Relaxed point defects in CsAlTe2 (C2/c)

Each is one defect in a periodic cell, named by the atoms that it adds and removes. Nearby atoms may have rearranged, and its site needn't be the most stable one. Unless it was free, the lattice is the bulk crystal's, which may come from another functional.

Te in place of one Al atom (Al11Cs12Te25, charge +1), relaxed in r2SCAN:
48
Lattice="0 13.4689 0 1.2673 6.7344 -12.0168 -12.4796 6.7344 -0.1519" pbc="T T T"
Te -9.917 15.096 -11.795
Te -5.721 21.628 -11.473
Te -1.65 14.973 -11.436
Cs -7.602 11.579 -10.666
Al -3.602 13.423 -10.596
Al -7.713 20.154 -10.601
Te 0.562 6.633 -10.522
Cs 0.576 11.749 -10.511
Cs -3.728 18.316 -10.519
Te -9.679 21.69 -9.772
Te -5.614 14.875 -9.731
Te -1.423 8.375 -9.376
Te -3.014 11.95 -8.501
Te -7.125 18.732 -8.475
Te -11.217 12.018 -8.193
Al -9.104 20.247 -7.651
Al -4.982 13.464 -7.603
Cs -0.819 15.286 -7.564
Cs -5.082 8.552 -7.504
Cs -9.003 15.348 -7.524
Al -0.776 6.809 -7.311
Te -11.07 18.721 -6.807
Te -6.945 11.977 -6.697
Te -2.748 18.749 -6.591
Te -8.496 8.231 -5.549
Te -4.36 14.934 -5.519
Te -0.125 8.23 -5.25
Cs -2.208 11.594 -4.739
Al -10.449 20.172 -4.718
Al -6.292 13.411 -4.589
Cs -6.296 18.373 -4.59
Al -2.119 6.696 -4.455
Cs -10.404 11.597 -4.431
Te 0.017 14.945 -3.77
Te -8.237 14.916 -3.66
Te -4.091 8.203 -3.639
Te -9.786 18.78 -2.576
Te -5.618 11.995 -2.476
Te -1.49 5.27 -2.352
Al -11.792 20.264 -1.863
Cs -7.477 8.561 -1.676
Cs -3.54 15.348 -1.658
Al -7.598 13.458 -1.574
Cs -11.727 15.284 -1.616
Al -3.481 6.771 -1.524
Te -1.325 11.975 -0.998
Te -5.444 5.237 -0.688
Te -9.556 11.926 -0.672

Cs in place of one Te atom (Al12Cs13Te23, charge +1), relaxed in r2SCAN:
48
Lattice="0 13.4689 0 1.2673 6.7344 -12.0168 -12.4796 6.7344 -0.1519" pbc="T T T"
Te -1.852 14.95 -11.533
Te -5.727 21.517 -11.351
Al 0.635 6.455 -10.97
Cs -9.298 15.818 -10.876
Al -3.74 13.348 -10.693
Cs -7.586 11.36 -10.586
Cs -3.589 18.327 -10.554
Al -7.796 20.099 -10.576
Cs 0.237 11.97 -10.45
Te -1.03 8.272 -9.933
Te -5.759 14.817 -9.811
Te -9.761 21.601 -9.712
Te -10.972 12.217 -8.794
Te -3.15 11.953 -8.545
Te -7.284 18.598 -8.481
Al -0.535 6.883 -7.748
Cs -4.977 8.498 -7.561
Al -5.082 13.473 -7.627
Al -9.194 20.185 -7.56
Cs -0.749 15.344 -7.46
Cs -9.033 15.342 -7.042
Te -2.507 18.798 -6.874
Te -6.981 11.977 -6.618
Te -11.158 18.757 -6.586
Te -4.408 14.981 -5.589
Te -8.536 8.166 -5.476
Te -0.1 8.239 -5.518
Al -2.034 6.685 -4.668
Cs -10.497 11.589 -4.668
Cs -2.198 11.659 -4.638
Cs -6.25 18.378 -4.645
Al -6.292 13.449 -4.55
Al -10.481 20.175 -4.434
Te -4.049 8.141 -3.815
Te -8.164 15.005 -3.525
Te 0.079 14.939 -3.316
Te -1.487 5.29 -2.494
Te -5.615 12.008 -2.463
Te -9.808 18.836 -2.267
Cs -7.327 8.567 -1.813
Al -3.514 6.731 -1.658
Cs -11.805 15.32 -1.719
Cs -3.492 15.268 -1.654
Al -7.563 13.464 -1.521
Al -12.039 19.998 -1.413
Te -5.465 5.162 -0.811
Te -1.628 11.609 -0.832
Te -9.645 12.027 -0.77

Cs in place of one Te atom (Al12Cs13Te23, charge +3), relaxed in r2SCAN:
48
Lattice="0 13.4689 0 1.2673 6.7344 -12.0168 -12.4796 6.7344 -0.1519" pbc="T T T"
Te -1.848 15.023 -11.531
Cs -9.375 15.485 -11.318
Te -5.656 21.519 -11.326
Al -3.789 13.441 -10.744
Cs -7.386 11.273 -10.467
Al 0.16 19.609 -10.469
Al -7.742 20.125 -10.547
Cs 0.297 12.002 -10.411
Cs -3.897 18.201 -10.432
Te -1.079 8.237 -9.838
Te -5.864 14.821 -9.844
Te -9.731 21.638 -9.728
Te -3.199 11.972 -8.656
Te -10.951 12.108 -8.663
Te -7.285 18.657 -8.425
Al -5.1 13.504 -7.664
Al -0.504 6.897 -7.558
Cs -0.79 15.309 -7.552
Al -9.172 20.264 -7.554
Cs -4.969 8.508 -7.539
Cs -8.956 15.416 -7.117
Te -2.448 18.807 -6.797
Te -6.965 12.012 -6.586
Te -11.132 18.817 -6.556
Te -4.361 15.021 -5.661
Te -8.523 8.285 -5.465
Te 0.012 8.276 -5.429
Cs -2.33 11.625 -4.875
Cs -6.124 18.427 -4.698
Al -1.955 6.715 -4.598
Cs -10.412 11.686 -4.555
Al -6.225 13.512 -4.551
Al -10.416 20.277 -4.516
Te -3.947 8.208 -3.809
Te -8.091 15.049 -3.49
Te -0.062 14.938 -3.435
Te -5.472 12.1 -2.46
Te -1.442 5.317 -2.424
Te -9.761 18.926 -2.244
Al -12.134 19.726 -2.069
Cs -7.185 8.716 -1.845
Al -3.485 6.785 -1.652
Cs -11.659 15.216 -1.649
Cs -3.642 15.433 -1.647
Al -7.477 13.476 -1.505
Te -5.515 5.286 -0.877
Te -1.483 11.7 -0.687
Te -9.504 11.959 -0.697

Cs in place of one Te atom (Al12Cs13Te23, charge -1), relaxed in r2SCAN:
48
Lattice="0 13.4689 0 1.2673 6.7344 -12.0168 -12.4796 6.7344 -0.1519" pbc="T T T"
Te -1.905 15.006 -11.54
Te -5.75 21.645 -11.419
Al -11.178 13.11 -10.908
Cs -9.263 16.099 -10.771
Al -3.762 13.367 -10.67
Cs -3.191 18.621 -10.627
Al -7.752 20.126 -10.633
Cs -7.822 11.405 -10.477
Cs 0.147 11.924 -10.488
Te -5.774 14.809 -9.759
Te -9.801 21.511 -9.792
Te -0.583 8.198 -9.732
Te -7.127 18.646 -8.563
Te -3.135 11.965 -8.525
Te -11.222 11.632 -8.256
Al -0.535 6.664 -7.6
Cs -4.982 8.541 -7.579
Al -5.061 13.483 -7.583
Cs -0.943 15.321 -7.608
Al -9.128 20.124 -7.643
Cs -9.275 14.926 -7.227
Te -2.767 18.865 -6.825
Te -10.973 18.545 -6.704
Te -6.897 11.918 -6.563
Te -8.503 8.156 -5.6
Te -4.4 15.013 -5.563
Te -0.174 8.171 -5.409
Al -2.147 6.675 -4.626
Cs -10.578 11.433 -4.564
Cs -2.117 11.616 -4.575
Cs -6.452 18.367 -4.61
Al -10.521 20.173 -4.607
Al -6.265 13.481 -4.548
Te -0.133 14.861 -3.983
Te -4.153 8.147 -3.766
Te -8.221 14.999 -3.643
Te -1.531 5.311 -2.447
Te -5.564 12.113 -2.421
Te -9.804 19.085 -2.348
Cs -7.39 8.624 -1.796
Cs -11.741 15.546 -1.748
Al -3.566 6.74 -1.627
Al -7.559 13.561 -1.576
Cs -3.152 15.256 -1.522
Al -11.946 20.658 -1.433
Te -9.624 12.11 -0.851
Te -5.48 5.147 -0.762
Te -1.355 11.874 -0.795

Cs in place of one Te atom (Al12Cs13Te23, charge +2, atomic moments summing to 0.3 μB), loosely relaxed in r2SCAN:
48
Lattice="0 13.4689 0 1.2673 6.7344 -12.0168 -12.4796 6.7344 -0.1519" pbc="T T T"
Te -1.854 14.964 -11.55
Te -5.71 21.489 -11.326
Cs -9.299 15.71 -10.982
Al 0.424 19.828 -10.876
Al -3.751 13.371 -10.71
Al -7.799 20.097 -10.556
Cs -7.44 11.304 -10.495
Cs 0.318 11.983 -10.477
Cs -3.766 18.259 -10.486
Te -1.066 8.281 -9.974
Te -5.774 14.816 -9.805
Te -9.756 21.609 -9.689
Te -10.915 12.251 -8.854
Te -3.154 11.944 -8.587
Te -7.306 18.614 -8.451
Al -0.51 6.909 -7.753
Cs -4.998 8.493 -7.563
Al -5.065 13.474 -7.631
Cs -0.77 15.307 -7.518
Al -9.202 20.205 -7.524
Cs -8.986 15.379 -7.066
Te -2.459 18.806 -6.914
Te -6.959 11.984 -6.595
Te -11.154 18.779 -6.515
Te -4.381 14.993 -5.607
Te -0.058 8.242 -5.538
Te -8.54 8.175 -5.417
Al -2.006 6.689 -4.693
Cs -2.272 11.637 -4.747
Cs -6.178 18.394 -4.691
Cs -10.461 11.614 -4.638
Al -6.259 13.467 -4.539
Al -10.478 20.204 -4.392
Te -4.017 8.151 -3.848
Te -8.129 15.016 -3.495
Te 0.017 14.958 -3.285
Te -1.484 5.294 -2.515
Te -5.588 12.015 -2.455
Te -9.829 18.907 -2.134
Cs -7.305 8.615 -1.791
Al -3.507 6.744 -1.685
Cs -11.731 15.246 -1.701
Cs -3.61 15.325 -1.654
Al -12.155 19.907 -1.596
Al -7.543 13.455 -1.501
Te -5.481 5.201 -0.833
Te -1.64 11.605 -0.801
Te -9.615 12.001 -0.746

Al in place of one Te atom (Al13Cs12Te23, charge +1), loosely relaxed in r2SCAN:
48
Lattice="0 13.4689 0 1.2673 6.7344 -12.0168 -12.4796 6.7344 -0.1519" pbc="T T T"
Te -1.649 14.919 -11.5
Te -5.671 21.599 -11.414
Al 0.283 19.66 -11.03
Al -10.382 14.857 -10.883
Al -3.603 13.396 -10.668
Cs -7.419 11.462 -10.575
Cs -3.751 18.245 -10.62
Cs 0.636 11.87 -10.485
Al -7.694 20.185 -10.489
Te -1.007 8.26 -10.05
Te -5.628 14.847 -9.794
Te -9.649 21.72 -9.61
Te -10.908 12.332 -8.979
Te -3.04 11.944 -8.552
Te -7.084 18.843 -8.319
Al -0.496 6.933 -7.78
Cs -4.958 8.587 -7.553
Al -5 13.47 -7.648
Cs -0.762 15.292 -7.493
Cs -8.845 15.501 -7.373
Al -9.085 20.324 -7.44
Te -2.43 18.843 -6.947
Te -6.96 12.001 -6.694
Te -11.039 18.835 -6.507
Te -0.005 8.28 -5.601
Te -4.418 14.997 -5.59
Te -8.521 8.274 -5.299
Cs -2.187 11.674 -4.771
Al -1.979 6.751 -4.721
Cs -10.42 11.666 -4.553
Al -6.33 13.457 -4.596
Cs -6.331 18.408 -4.544
Al -10.479 20.254 -4.342
Te -3.993 8.191 -3.826
Te -8.24 14.97 -3.586
Te 0.032 14.998 -3.252
Te -1.432 5.336 -2.566
Te -5.7 11.985 -2.526
Te -9.892 18.873 -2.153
Al -3.425 6.793 -1.671
Cs -11.711 15.278 -1.658
Cs -3.61 15.328 -1.737
Cs -7.558 8.61 -1.561
Al -7.617 13.467 -1.523
Al -12.101 20.078 -1.384
Te -1.709 11.584 -1.009
Te -5.39 5.258 -0.807
Te -9.564 11.966 -0.563

Al in place of one Te atom (Al13Cs12Te23, charge +3), relaxed in r2SCAN:
48
Lattice="0 13.4689 0 1.2673 6.7344 -12.0168 -12.4796 6.7344 -0.1519" pbc="T T T"
Te -6.047 21.329 -11.523
Te -1.61 14.949 -11.361
Cs -7.504 11.351 -10.499
Al -3.59 13.397 -10.519
Cs -3.789 18.233 -10.473
Al -7.974 19.889 -10.52
Al 0.041 19.913 -10.541
Cs 0.412 11.617 -10.054
Te -5.642 14.826 -9.744
Te -1.52 8.183 -9.601
Te -9.854 21.454 -9.648
Te -11.161 12.053 -8.843
Te -3.006 11.942 -8.428
Te -7.249 18.557 -8.415
Al -4.945 13.501 -7.585
Cs -9.016 15.248 -7.571
Cs -0.785 15.179 -7.573
Al -0.659 6.723 -7.531
Cs -4.907 8.404 -7.528
Al -9.097 20.172 -7.447
Te -6.83 11.933 -6.689
Te -2.487 18.552 -6.628
Te -10.981 18.767 -6.248
Te -8.24 8.238 -5.479
Te -4.321 14.958 -5.494
Te 0.059 8.095 -5.431
Cs -10.139 11.708 -4.991
Cs -2.221 11.501 -4.658
Al -1.803 6.489 -4.554
Al -6.256 13.426 -4.612
Cs -6.295 18.311 -4.525
Al -10.232 20.447 -4.394
Te 0.215 15.425 -3.843
Te -8.28 14.881 -3.687
Te -3.734 7.924 -3.577
Te -5.635 11.96 -2.511
Te -1.253 5.157 -2.209
Te -9.832 19.487 -1.982
Al -7.712 13.296 -1.721
Al -11.957 7.474 -1.576
Cs -7.065 8.573 -1.618
Al -11.867 10.074 -1.585
Cs -3.783 15.33 -1.615
Cs -11.715 15.518 -1.578
Al -3.358 6.643 -1.339
Te -1.35 12.404 -0.917
Te -9.668 11.558 -0.757
Te -5.342 5.146 -0.6

Al in place of one Te atom (Al13Cs12Te23, charge -1), relaxed in r2SCAN:
48
Lattice="0 13.4689 0 1.2673 6.7344 -12.0168 -12.4796 6.7344 -0.1519" pbc="T T T"
Te -1.662 14.925 -11.509
Te -5.739 21.673 -11.461
Al -10.231 15.105 -11.309
Al 1.047 6.15 -10.68
Al -3.597 13.397 -10.622
Cs -3.447 18.429 -10.64
Al -7.684 20.129 -10.558
Cs -7.71 11.628 -10.531
Cs 0.609 11.804 -10.486
Te -0.679 8.149 -9.889
Te -5.55 14.918 -9.735
Te -9.656 21.632 -9.704
Te -3.007 11.963 -8.493
Te -11.236 11.645 -8.403
Te -7.054 18.763 -8.41
Al -0.542 6.71 -7.666
Cs -9.12 15.266 -7.673
Cs -5.005 8.607 -7.58
Al -4.954 13.512 -7.596
Cs -0.898 15.242 -7.545
Al -9.067 20.236 -7.543
Te -2.733 18.905 -6.874
Te -6.895 12 -6.676
Te -10.953 18.673 -6.613
Te -0.114 8.185 -5.493
Te -4.4 15.02 -5.513
Te -8.535 8.258 -5.445
Al -2.122 6.72 -4.666
Cs -10.523 11.564 -4.552
Cs -2.138 11.601 -4.593
Al -6.313 13.48 -4.589
Cs -6.528 18.37 -4.514
Al -10.537 20.25 -4.513
Te -4.135 8.163 -3.758
Te -0.172 14.895 -3.783
Te -8.321 14.924 -3.697
Te -1.514 5.302 -2.52
Te -5.638 12.084 -2.474
Te -9.926 19.108 -2.237
Cs -11.704 15.382 -1.697
Al -3.494 6.762 -1.627
Cs -7.552 8.666 -1.564
Al -7.644 13.523 -1.572
Cs -3.363 15.299 -1.511
Al -12.151 20.491 -1.444
Te -1.446 11.727 -0.767
Te -5.446 5.233 -0.732
Te -9.559 11.97 -0.664

Al in place of one Te atom (Al13Cs12Te23, charge -3), loosely relaxed in r2SCAN:
48
Lattice="0 13.4689 0 1.2673 6.7344 -12.0168 -12.4796 6.7344 -0.1519" pbc="T T T"
Al -9.739 15.406 -11.477
Te -5.82 21.683 -11.532
Te -1.58 14.924 -11.437
Al 0.872 7.11 -10.689
Cs -8.147 11.747 -10.721
Cs -3.287 18.408 -10.682
Al -7.738 20.096 -10.689
Al -3.531 13.416 -10.519
Cs 0.454 11.528 -10.447
Te -9.741 21.572 -9.813
Te -5.499 14.936 -9.697
Te -1.515 8.158 -9.586
Te -11.355 11.942 -8.453
Te -7.06 18.733 -8.54
Te -2.894 12.052 -8.354
Cs -9.193 15.252 -7.779
Al -9.069 20.189 -7.678
Al -0.813 6.713 -7.557
Cs -4.865 8.561 -7.616
Al -4.897 13.541 -7.561
Cs -0.709 15.346 -7.511
Te -11.013 18.672 -6.799
Te -6.85 11.983 -6.747
Te -2.819 18.701 -6.611
Te -8.449 8.166 -5.581
Te -0.257 8.217 -5.413
Te -4.32 14.953 -5.418
Cs -10.509 11.576 -4.72
Al -10.452 20.135 -4.65
Al -6.288 13.414 -4.608
Al -2.182 6.687 -4.531
Cs -6.436 18.31 -4.547
Cs -1.995 11.674 -4.36
Te -8.32 14.875 -3.841
Te 0.09 14.932 -3.758
Te -4.187 8.144 -3.631
Te -9.809 18.706 -2.61
Te -5.648 12.045 -2.469
Te -1.461 5.318 -2.402
Al -7.682 13.524 -1.651
Cs -11.752 15.368 -1.687
Cs -7.828 8.49 -1.563
Al -3.482 6.744 -1.522
Cs -3.065 15.266 -1.457
Al -11.699 7.12 -1.321
Te -9.622 11.959 -0.806
Te -5.388 5.195 -0.594
Te -1.17 11.975 -0.607

Al in place of one Te atom (Al13Cs12Te23, charge +2, atomic moments summing to 0.4 μB), relaxed in r2SCAN:
48
Lattice="0 13.4689 0 1.2673 6.7344 -12.0168 -12.4796 6.7344 -0.1519" pbc="T T T"
Te -5.957 21.374 -11.482
Te -1.599 14.915 -11.424
Al 0.425 6.77 -10.865
Cs -7.451 11.383 -10.464
Al -3.577 13.403 -10.55
Cs -3.605 18.295 -10.542
Al -7.9 19.926 -10.498
Cs 0.432 11.759 -10.036
Te -1.377 8.285 -9.783
Te -5.587 14.88 -9.72
Te -9.749 21.538 -9.588
Te -11.03 12.262 -8.979
Te -3.015 11.966 -8.43
Te -7.188 18.62 -8.356
Al -0.58 6.825 -7.716
Cs -4.873 8.429 -7.565
Al -4.956 13.508 -7.569
Cs -0.751 15.244 -7.534
Cs -8.985 15.304 -7.517
Al -9.071 20.204 -7.409
Te -2.429 18.648 -6.783
Te -6.864 11.95 -6.676
Te -11.006 18.794 -6.294
Te -0.002 8.168 -5.519
Te -4.342 14.943 -5.457
Te -8.301 8.226 -5.368
Cs -10.289 11.678 -4.93
Cs -2.246 11.507 -4.658
Al -1.872 6.567 -4.647
Al -6.289 13.406 -4.575
Cs -6.283 18.29 -4.51
Al -10.261 20.336 -4.323
Te -3.862 7.958 -3.675
Te -8.298 14.857 -3.642
Te 0.168 15.232 -3.55
Te -5.69 11.911 -2.498
Te -1.308 5.197 -2.351
Te -9.844 19.196 -1.997
Cs -7.226 8.549 -1.564
Al -7.725 13.288 -1.639
Cs -3.747 15.274 -1.592
Cs -11.746 15.438 -1.579
Al -3.364 6.647 -1.459
Al -12.061 20.472 -1.436
Al -12.081 9.9 -1.265
Te -1.562 12.043 -0.894
Te -9.713 11.67 -0.68
Te -5.349 5.161 -0.632

Al in place of one Te atom (Al13Cs12Te23, charge -2, atomic moments summing to 0.2 μB), relaxed in r2SCAN:
48
Lattice="0 13.4689 0 1.2673 6.7344 -12.0168 -12.4796 6.7344 -0.1519" pbc="T T T"
Al -9.736 15.249 -11.455
Te -5.812 21.715 -11.537
Te -1.586 14.922 -11.436
Cs -8.009 11.744 -10.686
Al -7.727 20.131 -10.667
Al 0.827 6.95 -10.623
Cs -3.394 18.391 -10.642
Cs 0.529 11.542 -10.474
Al -3.533 13.403 -10.534
Te -9.727 21.601 -9.791
Te -5.513 14.913 -9.712
Te -1.504 8.163 -9.644
Te -11.34 11.975 -8.507
Te -7.049 18.76 -8.527
Te -2.898 12.035 -8.376
Cs -9.133 15.285 -7.708
Al -9.065 20.21 -7.658
Al -0.811 6.748 -7.58
Cs -4.884 8.58 -7.613
Al -4.901 13.525 -7.574
Cs -0.72 15.328 -7.51
Te -11.009 18.69 -6.777
Te -6.859 11.983 -6.738
Te -2.794 18.716 -6.637
Te -8.474 8.194 -5.558
Te -0.243 8.222 -5.435
Te -4.34 14.964 -5.445
Cs -10.495 11.597 -4.698
Al -6.298 13.426 -4.611
Cs -6.377 18.351 -4.558
Al -10.457 20.149 -4.628
Al -2.162 6.688 -4.542
Cs -2.059 11.659 -4.406
Te -8.311 14.902 -3.809
Te 0.061 14.92 -3.706
Te -4.159 8.155 -3.643
Te -9.795 18.729 -2.569
Te -5.666 12.047 -2.473
Te -1.478 5.301 -2.41
Cs -11.781 15.371 -1.673
Cs -7.744 8.531 -1.581
Al -7.676 13.542 -1.64
Al -3.479 6.752 -1.528
Cs -3.237 15.246 -1.501
Al -11.692 20.474 -1.395
Te -9.599 11.984 -0.777
Te -5.39 5.195 -0.618
Te -1.222 11.971 -0.63

One Cs vacancy (Al32Cs31Te64, charge -1), relaxed in r2SCAN:
127
Lattice="-5.4272 13.4689 11.9661 -5.4272 -13.4689 11.9661 8.4986 0 18.1517" pbc="T T T"
Te -0.073 -1.507 3.615
Cs -2.043 -4.917 4.512
Te -1.426 1.424 6.615
Cs -3.354 4.899 7.403
Cs 0.766 -1.833 7.517
Al -3.396 -0.072 7.489
Te -1.198 -5.282 8.414
Te -2.801 -1.502 9.613
Cs -4.733 8.546 10.44
Al -4.752 0.029 10.476
Cs -0.613 1.839 10.495
Cs -4.815 -5.017 10.633
Al 3.571 0.078 10.575
Te -2.52 -8.207 11.43
Te -2.567 5.257 11.382
Te 1.613 -1.442 11.452
Te -4.16 -12.021 12.562
Te 0.072 -5.275 12.633
Te -4.138 1.477 12.586
Te 4.204 1.486 12.705
Al -1.913 -6.766 13.537
Cs -1.895 -1.83 13.489
Al -6.105 -0.032 13.462
Al -1.962 6.689 13.503
Al 2.23 -0.014 13.575
Cs 2.229 4.902 13.562
Te -3.782 -5.175 14.448
Te 0.248 1.485 14.436
Te -3.94 8.189 14.368
Te -5.475 -1.456 15.577
Te -1.345 5.264 15.624
Te -1.281 -8.181 15.664
Te 2.847 -1.431 15.699
Cs -7.389 -5.017 16.288
Cs -3.429 -11.529 16.382
Al -3.268 -6.684 16.524
Cs 0.83 -4.883 16.545
Al -7.458 0.032 16.451
Cs -3.316 1.84 16.502
Al -3.316 6.769 16.492
Al 0.865 0.062 16.56
Cs 5.128 1.944 16.738
Te -5.241 -8.181 17.384
Te -1.107 -1.453 17.422
Te -5.28 5.26 17.373
Te 2.995 5.294 17.433
Te -6.867 1.471 18.57
Te -2.699 8.208 18.602
Te -2.66 -5.27 18.671
Te 1.475 1.479 18.688
Cs -0.515 -8.564 19.539
Al -4.64 -6.787 19.507
Cs -4.682 -1.868 19.476
Al -0.497 -0.032 19.548
Cs -0.481 4.907 19.542
Al -4.659 6.693 19.493
Cs 3.697 -1.827 19.605
Al 7.817 -0.056 19.649
Al 3.628 6.71 19.56
Te -2.485 -11.98 20.413
Te -6.626 -5.281 20.362
Te -2.475 1.466 20.417
Te 1.714 -5.262 20.46
Te 1.639 8.194 20.467
Te 5.865 1.444 20.554
Te -8.206 -1.508 21.544
Te -4.048 -8.207 21.649
Te -4.021 5.253 21.593
Te 0.12 -1.463 21.667
Te 4.237 5.268 21.665
Te 0.098 12.025 21.661
Al -10.17 0 22.443
Al -6.022 -6.696 22.487
Cs -1.859 -4.918 22.53
Al -1.856 0.038 22.538
Cs -6.069 1.84 22.483
Al -5.995 6.747 22.499
Cs -1.858 8.562 22.538
Al 2.313 -6.695 22.584
Al 6.453 -0.005 22.636
Cs 2.36 1.839 22.59
Al 2.281 6.746 22.565
Te 0.339 -8.21 23.421
Te -3.833 -1.462 23.409
Te 4.488 -1.511 23.53
Te 0.312 5.248 23.474
Te -5.431 -5.255 24.609
Te 2.908 -5.276 24.708
Te -1.233 1.459 24.661
Te 2.911 8.188 24.683
Cs -7.417 -1.827 25.473
Al -3.216 -0.033 25.53
Cs -3.225 4.911 25.522
Al 0.923 -6.785 25.562
Cs 0.964 -1.868 25.599
Al 0.95 6.689 25.574
Cs 0.947 11.638 25.589
Te -1.061 -5.268 26.391
Te -5.185 1.481 26.394
Te 3.15 1.463 26.508
Te -1.012 8.202 26.463
Te 1.523 -8.179 27.684
Te -2.609 -1.454 27.658
Te 1.576 5.263 27.698
Al -0.447 -6.676 28.54
Cs -4.548 -4.882 28.521
Al -4.58 0.06 28.52
Cs -0.388 1.838 28.572
Al -0.396 6.765 28.574
Te -6.564 -1.431 29.379
Te -2.365 5.258 29.447
Te 1.772 -1.467 29.504
Te 1.781 11.967 29.495
Te 0.066 -5.165 30.613
Te -3.961 1.482 30.646
Te 0.222 8.194 30.693
Al -5.945 -0.015 31.505
Cs -1.824 -1.83 31.593
Cs 2.392 4.897 31.611
Al -1.749 6.69 31.565
Te 0.421 1.47 32.488
Te -1.136 5.265 33.689
Cs -3.097 1.837 34.577
Te -0.906 -1.504 35.466
Al -0.321 -0.066 37.588
Cs -0.36 4.903 37.664
Te -2.29 1.43 38.464
